Relaxed structures from a DFT study of the hcp Ru(0001) / 3 atomic planes of Ta-terminated rock-salt TaN(111) / CsCl-type NiAl(110) junction

They can include metastable forms and reference structures, such as a clean host or a free molecule. Learned potentials proposed many of the starting structures, and made any amorphous part.

The stack (Al55N16Ni55Ru104Ta32), relaxed in r2SCAN under constraints:
262
Lattice="12.2714 0 0 -5.7982 10.6165 0 0 0 37" pbc="T T F"
Ru 5.573 0.502 6.5
Ru 2.959 1.008 6.5
Ru 0.346 1.513 6.5
Ru 10.003 2.019 6.5
Ru 7.39 2.524 6.5
Ru 4.776 3.03 6.5
Ru 2.163 3.536 6.5
Ru -0.451 4.041 6.5
Ru 9.207 4.547 6.5
Ru 6.594 5.052 6.5
Ru 3.98 5.558 6.5
Ru 1.367 6.063 6.5
Ru -1.247 6.569 6.5
Ru -3.86 7.074 6.5
Ru 5.798 7.58 6.5
Ru 3.184 8.085 6.5
Ru 0.571 8.591 6.5
Ru -2.043 9.097 6.5
Ru -4.656 9.602 6.5
Ru 5.001 10.108 6.5
Ru 2.388 10.613 6.5
Ru 12.266 0.003 8.643
Ru 9.653 0.509 8.643
Ru 7.039 1.014 8.643
Ru 4.426 1.52 8.643
Ru 1.812 2.026 8.643
Ru -0.801 2.531 8.643
Ru 8.857 3.037 8.643
Ru 6.243 3.542 8.643
Ru 3.63 4.048 8.643
Ru 1.016 4.553 8.643
Ru -1.598 5.059 8.643
Ru 8.06 5.564 8.643
Ru 5.447 6.07 8.643
Ru 2.833 6.575 8.643
Ru 0.22 7.081 8.643
Ru -2.394 7.587 8.643
Ru 7.264 8.092 8.643
Ru 4.651 8.598 8.643
Ru 2.037 9.103 8.643
Ru -0.576 9.609 8.643
Ru -3.19 10.114 8.643
Ru -2.039 9.096 10.741
Ru 5.595 0.504 10.761
Ru 2.979 1.022 10.767
Ru 0.356 1.523 10.789
Ru 10.012 2.02 10.807
Ru 7.399 2.528 10.787
Ru 4.795 3.04 10.782
Ru 2.179 3.534 10.796
Ru -0.443 4.038 10.792
Ru 9.204 4.546 10.789
Ru 6.593 5.063 10.788
Ru 3.981 5.557 10.791
Ru 1.371 6.046 10.784
Ru -1.253 6.554 10.764
Ru 8.399 7.082 10.768
Ru 5.782 7.586 10.788
Ru 3.175 8.076 10.795
Ru 0.573 8.576 10.774
Ru -4.661 9.617 10.758
Ru 5.002 10.109 10.791
Ru 2.4 10.608 10.788
Ru -2.408 7.636 12.833
Ru -0.618 9.57 12.838
Ru -3.133 10.107 12.822
Ru 0.026 0.041 12.922
Ru 9.693 0.51 12.945
Ru 7.08 0.993 12.913
Ru 4.49 1.532 12.897
Ru 1.859 2.02 12.92
Ru 8.857 3.026 12.945
Ru 6.269 3.57 12.936
Ru 3.66 4.043 12.945
Ru 1.031 4.517 12.949
Ru -1.625 5.051 12.92
Ru 8.047 5.595 12.905
Ru 5.426 6.093 12.926
Ru 2.821 6.551 12.944
Ru 0.196 7.027 12.892
Ru 7.229 8.136 12.879
Ru 4.605 8.602 12.94
Ru 2.009 9.066 12.92
Ru -0.789 2.546 12.95
Ru 5.658 0.347 14.996
Ru 3.167 0.868 14.992
Ru -1.411 6.613 15.015
Ru -3.867 7.245 14.963
Ru 0.324 8.476 14.996
Ru -4.481 9.702 15.002
Ru 0.399 1.551 15.111
Ru 7.416 2.417 15.097
Ru 4.892 3.035 15.101
Ru 2.269 3.424 15.14
Ru -0.523 4.082 15.128
Ru 9.15 4.537 15.1
Ru 6.636 5.192 15.093
Ru 1.313 5.966 15.104
Ru 5.714 7.654 15.117
Ru 5.152 10.191 15.139
Ru 2.494 10.571 15.097
Ru 10.022 2.019 15.19
Ru 3.975 5.548 15.167
Ru 2.986 8.022 15.152
Ta -1.985 9.138 16.661
Ta 8.624 6.332 17.25
Ta 8.473 1.131 17.338
Ta 2.223 1.217 17.265
Ta 5.259 1.23 17.272
Ta 0.897 3.824 17.317
Ta 6.935 3.784 17.251
Ta 5.478 6.393 17.328
Ta -0.423 6.492 17.282
Ta 7.126 8.943 17.252
Ta 4.118 9.04 17.262
Ta 1.131 9.156 17.251
Ta 11.507 1.121 17.39
Ta 3.862 3.828 17.37
Ta 10.087 3.766 17.357
Ta 2.522 6.439 17.384
N -0.617 8.336 18.329
N 3.806 0.166 18.383
N -3.496 8.218 18.351
N 0.76 0.143 18.495
N 6.824 0.303 18.513
N 8.487 2.947 18.541
N -2.06 5.597 18.517
N 7.076 5.561 18.543
N 9.993 0.213 18.635
N -0.671 2.888 18.643
N 5.448 2.972 18.627
N 5.64 8.186 18.643
N 2.381 2.958 18.71
N 1.004 5.519 18.715
N 3.941 5.517 18.735
N 2.539 8.152 18.659
Ta -2.079 7.358 19.749
Ta -3.458 9.973 19.669
Ta 3.978 1.944 19.823
Ta 0.847 1.953 19.842
Ta 6.987 2.047 19.833
Ta 8.609 4.697 19.84
Ta 7.284 7.303 19.847
Ta 0.844 7.382 19.807
Ta -0.474 9.972 19.796
Ta 2.575 9.962 19.75
Ta 9.949 2.046 19.898
Ta -0.636 4.666 19.858
Ta 5.574 4.718 19.87
Ta 4.116 7.352 19.878
Ta 5.758 9.966 19.941
Ta 2.431 4.665 20.184
Ni -2.108 10.537 21.92
Ni 1.213 0.548 21.979
Ni 11.161 1.654 22.004
Ni 7.88 2.932 22.018
Ni 5.156 3.493 22.025
Ni -2.863 6.421 22.001
Ni 6.059 7.672 21.989
Al -3.906 8.746 22.049
Ni 3.732 8.782 21.994
Ni 1.222 9.424 21.957
Al 8.826 0.597 22.096
Al 5.842 1.11 22.08
Al -2.182 4.027 22.115
Al 7.16 5.319 22.122
Ni -0.155 5.811 22.062
Al -0.935 8.204 22.068
Al 2.991 2.314 22.249
Al 0.531 3.391 22.172
Al 4.425 5.929 22.218
Al 1.974 7.036 22.202
Al 5.718 9.97 22.535
Ni 2.458 4.675 22.656
Al 2.596 0.306 24.111
Ni 7.36 0.822 24.087
Ni 4.617 1.723 24.126
Al 9.37 2.289 24.109
Al 6.602 3.218 24.097
Ni 8.619 4.674 24.058
Al -1.641 6.119 24.097
Al 7.856 7.053 24.1
Ni 0.342 7.612 24.109
Ni -2.428 8.51 24.064
Al 2.354 9.025 24.115
Al -0.43 9.969 24.071
Al -0.087 1.297 24.201
Ni -0.89 3.674 24.184
Ni 5.858 5.663 24.194
Al 5.04 8.033 24.197
Ni 4.234 10.545 24.241
Ni 1.828 2.801 24.314
Al 3.969 4.106 24.276
Al 0.98 5.231 24.291
Ni 3.109 6.538 24.309
Ni -5.079 9.405 24.252
Al 6.005 1.277 26.142
Al 9.972 4.178 26.146
Al 7.256 5.153 26.149
Ni -3.021 6.573 26.146
Al -1.056 8.058 26.132
Ni 0.933 9.483 26.139
Ni -1.783 10.47 26.137
Al 8.701 0.337 26.182
Ni 1.27 0.808 26.168
Ni 10.708 1.753 26.173
Al 3.265 2.238 26.191
Ni 7.976 2.755 26.153
Al 0.439 3.222 26.22
Ni 5.294 3.68 26.209
Ni 2.475 4.665 26.211
Ni -0.346 5.659 26.216
Al 4.507 6.111 26.216
Al 1.683 7.098 26.192
Ni 6.512 7.576 26.171
Ni 3.682 8.52 26.166
Al -3.747 8.993 26.182
Al 5.711 9.973 26.165
Al 2.616 0.322 28.174
Ni 7.372 0.805 28.174
Al -0.143 1.288 28.174
Ni 4.614 1.77 28.174
Al 9.371 2.253 28.174
Ni 1.856 2.735 28.174
Al 6.612 3.218 28.174
Ni -0.902 3.7 28.174
Al 3.854 4.183 28.174
Ni 8.611 4.665 28.174
Al 1.096 5.148 28.174
Ni 5.852 5.631 28.174
Al -1.662 6.113 28.174
Ni 3.094 6.596 28.174
Al 7.851 7.078 28.174
Ni 0.336 7.561 28.174
Al 5.092 8.043 28.174
Ni -2.422 8.526 28.174
Al 2.334 9.009 28.174
Ni -5.181 9.491 28.174
Al -0.424 9.974 28.174
Ni 4.332 10.456 28.174
Al 8.751 0.322 30.179
Ni 1.237 0.805 30.179
Al 5.993 1.288 30.179
Ni 10.75 1.77 30.179
Al 3.235 2.253 30.179
Ni 7.991 2.735 30.179
Al 0.477 3.218 30.179
Ni 5.233 3.7 30.179
Al -2.282 4.183 30.179
Ni 2.475 4.665 30.179
Al 7.231 5.148 30.179
Ni -0.283 5.631 30.179
Al 4.473 6.113 30.179
Ni -3.042 6.596 30.179
Al 1.715 7.078 30.179
Ni 6.471 7.561 30.179
Al -1.043 8.043 30.179
Ni 3.713 8.526 30.179
Al -3.802 9.009 30.179
Ni 0.955 9.491 30.179
Al 5.712 9.974 30.179
Ni -1.803 10.456 30.179

The stack (Al54N16Ni54Ru105Ta32), relaxed in r2SCAN under constraints:
261
Lattice="12.2714 0 0 -5.7982 10.6165 0 0 0 37" pbc="T T F"
Ru 5.573 0.502 6.5
Ru 2.959 1.008 6.5
Ru 0.346 1.513 6.5
Ru 10.003 2.019 6.5
Ru 7.39 2.524 6.5
Ru 4.776 3.03 6.5
Ru 2.163 3.536 6.5
Ru -0.451 4.041 6.5
Ru 9.207 4.547 6.5
Ru 6.594 5.052 6.5
Ru 3.98 5.558 6.5
Ru 1.367 6.063 6.5
Ru -1.247 6.569 6.5
Ru -3.86 7.074 6.5
Ru 5.798 7.58 6.5
Ru 3.184 8.085 6.5
Ru 0.571 8.591 6.5
Ru -2.043 9.097 6.5
Ru -4.656 9.602 6.5
Ru 5.001 10.108 6.5
Ru 2.388 10.613 6.5
Ru 12.266 0.003 8.643
Ru 9.653 0.509 8.643
Ru 7.039 1.014 8.643
Ru 4.426 1.52 8.643
Ru 1.812 2.026 8.643
Ru -0.801 2.531 8.643
Ru 8.857 3.037 8.643
Ru 6.243 3.542 8.643
Ru 3.63 4.048 8.643
Ru 1.016 4.553 8.643
Ru -1.598 5.059 8.643
Ru 8.06 5.564 8.643
Ru 5.447 6.07 8.643
Ru 2.833 6.575 8.643
Ru 0.22 7.081 8.643
Ru -2.394 7.587 8.643
Ru 7.264 8.092 8.643
Ru 4.651 8.598 8.643
Ru 2.037 9.103 8.643
Ru -0.576 9.609 8.643
Ru -3.19 10.114 8.643
Ru 3.188 8.085 10.733
Ru 8.21 0.022 10.762
Ru 5.581 0.513 10.795
Ru 2.965 1.007 10.814
Ru 0.357 1.519 10.796
Ru 10.02 2.03 10.785
Ru 7.405 2.53 10.8
Ru 4.782 3.021 10.792
Ru 2.161 3.529 10.796
Ru -0.455 4.047 10.788
Ru 9.21 4.547 10.798
Ru 6.604 5.036 10.79
Ru 3.987 5.535 10.764
Ru 1.345 6.061 10.754
Ru -1.262 6.573 10.788
Ru 8.411 7.066 10.798
Ru 5.815 7.559 10.762
Ru 0.556 8.599 10.759
Ru -2.048 9.101 10.797
Ru -4.643 9.597 10.795
Ru 5.025 10.12 10.765
Ru 2.799 6.551 12.793
Ru 4.678 8.568 12.805
Ru 2.048 9.14 12.794
Ru 9.705 0.522 12.899
Ru 7.079 1.027 12.92
Ru 3.617 4.037 12.933
Ru 0.999 4.577 12.913
Ru -1.612 5.08 12.931
Ru 5.439 6.018 12.891
Ru 0.182 7.117 12.871
Ru 7.257 8.055 12.93
Ru -0.562 9.641 12.926
Ru -5.778 10.597 12.928
Ru 4.437 1.524 12.965
Ru 1.819 2.022 12.962
Ru -0.781 2.548 12.951
Ru 8.885 3.038 12.962
Ru 6.257 3.52 12.958
Ru 8.056 5.54 12.965
Ru -2.416 7.591 12.961
Ru -3.175 10.115 12.962
Ru 3.182 8.064 14.761
Ru 1.352 6.175 14.96
Ru 5.69 7.479 15.018
Ru 0.683 8.703 15.013
Ru 5.053 9.965 15.023
Ru 2.519 10.558 15.018
Ru 5.624 0.533 15.126
Ru 0.383 1.438 15.11
Ru 10.109 2.017 15.115
Ru 4.734 3.035 15.116
Ru 2.113 3.543 15.125
Ru -0.422 4.138 15.1
Ru 6.567 4.969 15.138
Ru 3.852 5.577 15.057
Ru -1.275 6.645 15.148
Ru -1.965 9.162 15.141
Ru -4.622 9.566 15.13
Ru 2.971 1.018 15.21
Ru 7.475 2.463 15.156
Ru 9.221 4.543 15.196
Ru 8.318 7.036 15.159
Ta 3.313 8.159 17.203
Ta 7.481 0.25 17.334
Ta 10.565 0.28 17.276
Ta -0.045 2.803 17.259
Ta 1.652 5.377 17.3
Ta 4.871 5.481 17.304
Ta 0.127 7.951 17.287
Ta -2.857 8.061 17.314
Ta 6.443 8.168 17.295
Ta 4.534 0.109 17.413
Ta 1.517 0.151 17.387
Ta 3.141 2.807 17.377
Ta 6.158 2.847 17.358
Ta 9.115 2.857 17.409
Ta -1.502 5.429 17.385
Ta 7.803 5.47 17.416
N 1.493 1.995 18.52
N 1.789 7.273 18.487
N 4.788 7.304 18.513
N 3.293 9.903 18.49
N 6.328 9.946 18.539
N 10.718 1.997 18.626
N 0.151 4.575 18.584
N 3.226 4.623 18.581
N 0.212 9.773 18.616
N 4.593 1.825 18.657
N 7.851 7.212 18.713
N -1.337 7.299 18.719
N -2.745 9.805 18.691
N 7.688 2.006 18.779
N 9.167 4.522 18.801
N 6.347 4.565 18.8
Ta 4.715 3.64 19.782
Ta -1.393 3.774 19.809
Ta 0.32 6.348 19.841
Ta 3.276 6.386 19.811
Ta -4.383 9.031 19.84
Ta 1.806 9.025 19.817
Ta 4.816 9.06 19.835
Ta 6.15 1.038 19.897
Ta 9.261 1.013 19.932
Ta -0.039 1.061 19.851
Ta 2.94 1.054 19.862
Ta 1.642 3.687 19.896
Ta -2.829 6.357 19.904
Ta 6.217 6.418 19.924
Ta -1.252 9.011 20.158
Ta 7.847 3.678 20.349
Ni 11.367 0.192 22.049
Ni 5.82 2.508 22.034
Ni 3.265 3.153 21.966
Ni -0.027 4.285 21.99
Ni 7.369 5.865 21.995
Ni 4.131 7.291 22.018
Ni 1.371 7.861 22.02
Ni -3.947 10.172 22.05
Ni 8.104 1.49 22.081
Al 1.099 1.936 22.12
Al 10.35 2.528 22.093
Ni -2.611 4.925 22.09
Al 5.052 4.937 22.083
Al 2.12 5.502 22.086
Al 6.322 8.416 22.099
Al 3.352 9.656 22.116
Al 4.033 0.767 22.215
Al -0.804 6.661 22.201
Al -3.254 7.759 22.166
Al 0.654 10.265 22.187
Ni 4.848 9.029 24.039
Al 9.822 0.807 24.065
Ni 2.437 1.31 24.088
Ni -0.422 2.241 24.059
Al 4.406 2.8 24.091
Ni 9.061 3.206 24.105
Al 1.607 3.72 24.054
Ni 6.4 4.244 24.083
Al -1.192 4.638 24.106
Ni 3.621 5.2 24.061
Al 8.385 5.629 24.142
Ni 0.791 6.122 24.074
Al 5.648 6.641 24.054
Al 2.811 7.583 24.064
Ni 7.662 8.079 24.135
Al 0.041 8.503 24.12
Al -2.631 9.536 24.124
Al -5.396 10.482 24.076
Ni 5.166 0.322 24.245
Al 7.059 1.827 24.153
Ni -1.969 7.093 24.225
Ni 2.008 10 24.151
Ni 11.257 0.338 26.08
Al 3.731 0.835 26.14
Ni 8.512 1.329 26.118
Al 0.982 1.798 26.083
Ni 5.72 2.283 26.13
Al 10.498 2.748 26.089
Ni 2.978 3.236 26.089
Al 7.731 3.727 26.121
Ni 0.232 4.206 26.093
Al 4.978 4.697 26.084
Ni -2.525 5.158 26.123
Al 2.225 5.648 26.084
Ni 6.957 6.126 26.117
Al -0.523 6.602 26.132
Ni 4.221 7.107 26.081
Ni 1.48 8.055 26.109
Al 6.211 8.551 26.093
Ni -1.298 9.019 26.139
Al 3.469 9.511 26.093
Ni -4.069 10.008 26.119
Al -3.316 7.588 26.158
Al 0.72 10.468 26.167
Ni 5.121 0.345 28.112
Al 9.878 0.828 28.112
Ni 2.363 1.311 28.112
Al 7.119 1.793 28.112
Ni -0.395 2.276 28.112
Al 4.361 2.758 28.112
Ni 9.118 3.241 28.112
Al 1.603 3.723 28.112
Ni 6.359 4.206 28.112
Al -1.155 4.689 28.112
Ni 3.601 5.171 28.112
Al 8.358 5.654 28.112
Ni 0.843 6.136 28.112
Al 5.599 6.619 28.112
Ni -1.915 7.101 28.112
Al 2.841 7.584 28.112
Ni 7.598 8.067 28.112
Al 0.083 8.549 28.112
Ni 4.839 9.032 28.112
Al -2.675 9.514 28.112
Ni 2.081 9.997 28.112
Al -5.434 10.479 28.112
Ni 11.257 0.345 30.118
Al 3.742 0.828 30.118
Ni 8.498 1.311 30.118
Al 0.984 1.793 30.118
Ni 5.74 2.276 30.118
Al 10.497 2.758 30.118
Ni 2.982 3.241 30.118
Al 7.738 3.723 30.118
Ni 0.224 4.206 30.118
Al 4.98 4.689 30.118
Ni -2.535 5.171 30.118
Al 2.222 5.654 30.118
Ni 6.979 6.136 30.118
Al -0.536 6.619 30.118
Ni 4.22 7.101 30.118
Al -3.295 7.584 30.118
Ni 1.462 8.067 30.118
Al 6.219 8.549 30.118
Ni -1.296 9.032 30.118
Al 3.46 9.514 30.118
Ni -4.055 9.997 30.118
Al 0.702 10.479 30.118

The stack (Al55N16Ni55Ru103Ta32), relaxed in r2SCAN under constraints:
261
Lattice="12.2714 0 0 -5.7982 10.6165 0 0 0 37" pbc="T T F"
Ru 5.573 0.502 6.5
Ru 2.959 1.008 6.5
Ru 0.346 1.513 6.5
Ru 10.003 2.019 6.5
Ru 7.39 2.524 6.5
Ru 4.776 3.03 6.5
Ru 2.163 3.536 6.5
Ru -0.451 4.041 6.5
Ru 9.207 4.547 6.5
Ru 6.594 5.052 6.5
Ru 3.98 5.558 6.5
Ru 1.367 6.063 6.5
Ru -1.247 6.569 6.5
Ru -3.86 7.074 6.5
Ru 5.798 7.58 6.5
Ru 3.184 8.085 6.5
Ru 0.571 8.591 6.5
Ru -2.043 9.097 6.5
Ru -4.656 9.602 6.5
Ru 5.001 10.108 6.5
Ru 2.388 10.613 6.5
Ru 12.266 0.003 8.643
Ru 9.653 0.509 8.643
Ru 7.039 1.014 8.643
Ru 4.426 1.52 8.643
Ru 1.812 2.026 8.643
Ru -0.801 2.531 8.643
Ru 8.857 3.037 8.643
Ru 6.243 3.542 8.643
Ru 3.63 4.048 8.643
Ru 1.016 4.553 8.643
Ru -1.598 5.059 8.643
Ru 8.06 5.564 8.643
Ru 5.447 6.07 8.643
Ru 2.833 6.575 8.643
Ru 0.22 7.081 8.643
Ru -2.394 7.587 8.643
Ru 7.264 8.092 8.643
Ru 4.651 8.598 8.643
Ru 2.037 9.103 8.643
Ru -0.576 9.609 8.643
Ru -3.19 10.114 8.643
Ru 10.009 2.01 10.732
Ru -0.44 4.047 10.733
Ru 9.199 4.551 10.728
Ru -1.228 6.585 10.748
Ru 8.182 0.003 10.79
Ru 5.567 0.508 10.798
Ru 2.96 0.999 10.796
Ru 0.355 1.496 10.75
Ru 7.375 2.529 10.752
Ru 4.775 3.03 10.799
Ru 2.165 3.529 10.795
Ru 6.587 5.046 10.789
Ru 3.984 5.553 10.803
Ru 1.373 6.072 10.786
Ru -3.85 7.08 10.788
Ru 5.808 7.582 10.799
Ru 3.186 8.086 10.796
Ru 0.576 8.595 10.788
Ru -2.034 9.099 10.796
Ru -4.652 9.597 10.792
Ru 5.013 10.104 10.787
Ru -0.815 2.573 12.795
Ru 8.905 3.032 12.8
Ru -1.619 5.024 12.796
Ru 9.647 0.556 12.867
Ru 7.02 1.051 12.899
Ru 1.784 1.996 12.906
Ru 3.618 4.031 12.936
Ru 0.974 4.526 12.88
Ru 8.106 5.543 12.875
Ru 5.466 6.08 12.939
Ru 2.856 6.569 12.934
Ru -2.361 7.569 12.906
Ru 7.289 8.087 12.938
Ru 4.645 8.595 12.93
Ru 2.034 9.119 12.92
Ru 12.262 0.008 12.977
Ru 4.407 1.518 12.963
Ru 6.254 3.541 12.988
Ru 0.229 7.083 12.973
Ru -0.569 9.614 12.951
Ru -3.183 10.095 12.956
Ru 8.196 0.138 15.019
Ru 1.978 3.464 15.048
Ru 10.305 3.592 14.96
Ru 1.451 5.984 15.042
Ru -3.737 6.943 15.048
Ru 4.894 10.119 15.046
Ru 5.526 0.538 15.147
Ru 2.885 0.94 15.149
Ru -0.117 1.68 15.094
Ru 7.8 2.82 15.114
Ru 6.661 5.117 15.067
Ru -1.149 6.131 15.082
Ru 5.777 7.617 15.128
Ru 3.181 8.046 15.119
Ru 0.673 8.659 15.12
Ru -4.649 9.491 15.138
Ru 4.664 3.051 15.164
Ru 4.07 5.584 15.152
Ru -1.964 9.051 15.154
Ta 10.204 1.765 16.918
Ta -0.313 4.347 16.901
Ta 8.842 4.486 16.997
Ta 1.174 1.735 17.225
Ta 7.147 1.67 17.206
Ta -1.86 7.151 17.245
Ta 5.802 4.345 17.315
Ta 2.783 4.391 17.266
Ta 1.193 7.072 17.292
Ta 7.378 7.129 17.297
Ta 2.818 9.663 17.27
Ta 5.987 9.764 17.281
Ta 4.177 1.699 17.371
Ta 4.34 7.045 17.355
Ta -0.287 9.696 17.365
Ta -3.252 9.766 17.363
N -1.908 3.531 18.261
N 8.78 0.896 18.397
N 11.754 0.928 18.447
N 1.092 3.577 18.393
N -0.307 6.103 18.427
N 7.397 3.531 18.481
N 8.871 6.135 18.47
N 2.72 6.185 18.539
N 4.405 8.889 18.498
N 5.892 6.155 18.586
N 1.306 8.874 18.606
N 2.659 0.834 18.722
N 5.592 0.805 18.703
N 4.178 3.421 18.657
N 7.431 8.826 18.653
N -1.744 8.891 18.736
Ta -1.822 5.284 19.623
Ta 8.898 2.626 19.732
Ta -0.454 2.67 19.695
Ta 4.259 5.243 19.747
Ta 7.258 0.044 19.811
Ta 10.244 0.017 19.783
Ta 2.498 2.676 19.803
Ta 5.804 2.659 19.827
Ta 1.2 5.287 19.821
Ta -3.3 7.886 19.799
Ta -0.134 7.868 19.829
Ta 2.862 7.977 19.815
Ta -4.818 10.608 19.833
Ta 7.39 5.25 19.882
Ta 5.795 7.961 19.871
Ta -1.695 10.598 20.176
Ni 11.076 1.715 21.945
Ni 7.723 3.003 21.92
Ni 2.891 4.708 21.938
Ni -0.442 5.842 21.902
Ni -2.908 6.475 21.914
Ni 1.516 1.123 22.041
Al 0.71 3.5 22.04
Al 10.027 4.034 21.982
Ni 5.404 4.085 21.98
Ni 7.035 7.603 21.966
Ni 3.745 8.859 22.001
Ni 1.028 9.434 21.98
Al 8.822 0.646 22.069
Al 4.69 6.519 22.075
Al 1.72 7.043 22.062
Al -3.601 9.336 22.139
Al 5.939 9.952 22.077
Al 6.095 1.246 22.17
Al 3.651 2.341 22.187
Al -1.138 8.245 22.24
Al 7.387 5.298 22.48
Ni -1.667 10.604 22.642
Ni -0.775 3.828 24.024
Al 1.231 5.279 24.035
Ni 4.481 10.606 24.02
Ni 7.529 0.972 24.15
Al 0.019 1.434 24.06
Al 9.52 2.368 24.057
Ni 2.005 2.928 24.077
Al 4.024 4.336 24.09
Al -1.541 6.239 24.08
Ni 3.228 6.752 24.063
Ni 0.487 7.651 24.1
Al 5.239 8.218 24.079
Al 2.469 9.148 24.067
Ni -5.025 9.609 24.147
Al 6.716 3.347 24.152
Ni 8.856 4.721 24.204
Ni 5.911 5.853 24.207
Al 8.055 7.231 24.163
Al -0.153 10.035 24.248
Al 2.644 0.549 24.264
Ni 4.788 1.854 24.279
Ni -2.304 8.739 24.291
Al 8.922 0.466 26.113
Ni 10.913 1.889 26.106
Ni 8.178 2.888 26.132
Al 0.606 3.372 26.096
Ni 5.357 3.829 26.133
Al -2.086 4.308 26.144
Ni 2.597 4.795 26.104
Al 7.382 5.286 26.13
Ni -0.118 5.783 26.107
Al 4.572 6.264 26.148
Ni -2.863 6.742 26.134
Al 1.873 7.205 26.112
Ni 6.577 7.682 26.138
Ni 3.844 8.682 26.122
Al 5.838 10.109 26.111
Ni 1.318 0.976 26.183
Al 6.18 1.422 26.182
Al 3.351 2.412 26.159
Al -0.867 8.168 26.16
Al -3.696 9.155 26.188
Ni 1.164 9.606 26.18
Ni -1.655 10.599 26.175
Al 2.762 0.46 28.139
Ni 7.519 0.943 28.139
Al 0.004 1.425 28.139
Ni 4.76 1.908 28.139
Al 9.517 2.39 28.139
Ni 2.002 2.873 28.139
Al 6.759 3.356 28.139
Ni -0.756 3.838 28.139
Al 4 4.321 28.139
Ni 8.757 4.803 28.139
Al 1.242 5.286 28.139
Ni 5.999 5.768 28.139
Al -1.516 6.251 28.139
Ni 3.24 6.734 28.139
Al 7.997 7.216 28.139
Ni 0.482 7.699 28.139
Al 5.239 8.181 28.139
Ni -2.276 8.664 28.139
Al 2.48 9.146 28.139
Ni -5.034 9.629 28.139
Al -0.278 10.111 28.139
Ni 4.479 10.594 28.139
Al 8.898 0.46 30.145
Ni 1.383 0.943 30.145
Al 6.139 1.425 30.145
Ni 10.896 1.908 30.145
Al 3.381 2.39 30.145
Ni 8.138 2.873 30.145
Al 0.623 3.356 30.145
Ni 5.379 3.838 30.145
Al -2.135 4.321 30.145
Ni 2.621 4.803 30.145
Al 7.378 5.286 30.145
Ni -0.137 5.768 30.145
Al 4.62 6.251 30.145
Ni -2.895 6.734 30.145
Al 1.861 7.216 30.145
Ni 6.618 7.699 30.145
Al -0.897 8.181 30.145
Ni 3.86 8.664 30.145
Al -3.655 9.146 30.145
Ni 1.101 9.629 30.145
Al 5.858 10.111 30.145
Ni -1.657 10.594 30.145

One of the parted halves (Ru105), relaxed in r2SCAN with the first 42 atoms held:
105
Lattice="12.2714 0 0 -5.7982 10.6165 0 0 0 37" pbc="T T F"
Ru 5.573 0.502 6.5
Ru 2.959 1.008 6.5
Ru 0.346 1.513 6.5
Ru 10.003 2.019 6.5
Ru 7.39 2.524 6.5
Ru 4.776 3.03 6.5
Ru 2.163 3.536 6.5
Ru -0.451 4.041 6.5
Ru 9.207 4.547 6.5
Ru 6.594 5.052 6.5
Ru 3.98 5.558 6.5
Ru 1.367 6.063 6.5
Ru -1.247 6.569 6.5
Ru -3.86 7.074 6.5
Ru 5.798 7.58 6.5
Ru 3.184 8.085 6.5
Ru 0.571 8.591 6.5
Ru -2.043 9.097 6.5
Ru -4.656 9.602 6.5
Ru 5.001 10.108 6.5
Ru 2.388 10.613 6.5
Ru 12.266 0.003 8.643
Ru 9.653 0.509 8.643
Ru 7.039 1.014 8.643
Ru 4.426 1.52 8.643
Ru 1.812 2.026 8.643
Ru -0.801 2.531 8.643
Ru 8.857 3.037 8.643
Ru 6.243 3.542 8.643
Ru 3.63 4.048 8.643
Ru 1.016 4.553 8.643
Ru -1.598 5.059 8.643
Ru 8.06 5.564 8.643
Ru 5.447 6.07 8.643
Ru 2.833 6.575 8.643
Ru 0.22 7.081 8.643
Ru -2.394 7.587 8.643
Ru 7.264 8.092 8.643
Ru 4.651 8.598 8.643
Ru 2.037 9.103 8.643
Ru -0.576 9.609 8.643
Ru -3.19 10.114 8.643
Ru 5.578 0.504 10.785
Ru 2.964 1.01 10.784
Ru 0.351 1.515 10.784
Ru 10.009 2.021 10.784
Ru 7.395 2.526 10.784
Ru 4.782 3.032 10.785
Ru 2.168 3.537 10.785
Ru -0.445 4.043 10.784
Ru 9.213 4.548 10.784
Ru 6.599 5.054 10.784
Ru 3.986 5.559 10.784
Ru 1.372 6.065 10.784
Ru -1.241 6.57 10.784
Ru -3.855 7.076 10.784
Ru 5.803 7.581 10.784
Ru 3.19 8.087 10.784
Ru 0.576 8.593 10.785
Ru -2.037 9.098 10.784
Ru -4.651 9.604 10.784
Ru 5.007 10.109 10.784
Ru 2.393 10.615 10.785
Ru 12.268 0.003 12.941
Ru 9.655 0.508 12.941
Ru 7.041 1.014 12.941
Ru 4.428 1.519 12.941
Ru 1.814 2.024 12.941
Ru -0.8 2.53 12.941
Ru 8.858 3.036 12.941
Ru 6.245 3.541 12.941
Ru 3.631 4.047 12.942
Ru 1.018 4.552 12.941
Ru -1.595 5.058 12.942
Ru 8.062 5.563 12.941
Ru 5.449 6.069 12.941
Ru 2.835 6.575 12.941
Ru 0.222 7.08 12.941
Ru -2.392 7.586 12.941
Ru 7.266 8.091 12.941
Ru 4.653 8.597 12.941
Ru 2.039 9.102 12.942
Ru -0.575 9.608 12.941
Ru -3.188 10.113 12.942
Ru 5.582 0.498 15.01
Ru 2.97 1.005 15.01
Ru 0.355 1.509 15.01
Ru 10.014 2.016 15.01
Ru 7.4 2.521 15.01
Ru 4.787 3.027 15.01
Ru 2.173 3.532 15.01
Ru -0.441 4.038 15.01
Ru 9.217 4.543 15.01
Ru 6.603 5.048 15.01
Ru 3.99 5.554 15.01
Ru 1.376 6.06 15.011
Ru -1.236 6.565 15.01
Ru -3.85 7.071 15.01
Ru 5.808 7.576 15.01
Ru 3.194 8.082 15.01
Ru 0.581 8.588 15.01
Ru -2.034 9.093 15.01
Ru -4.646 9.599 15.01
Ru 5.011 10.104 15.01
Ru 2.398 10.61 15.01
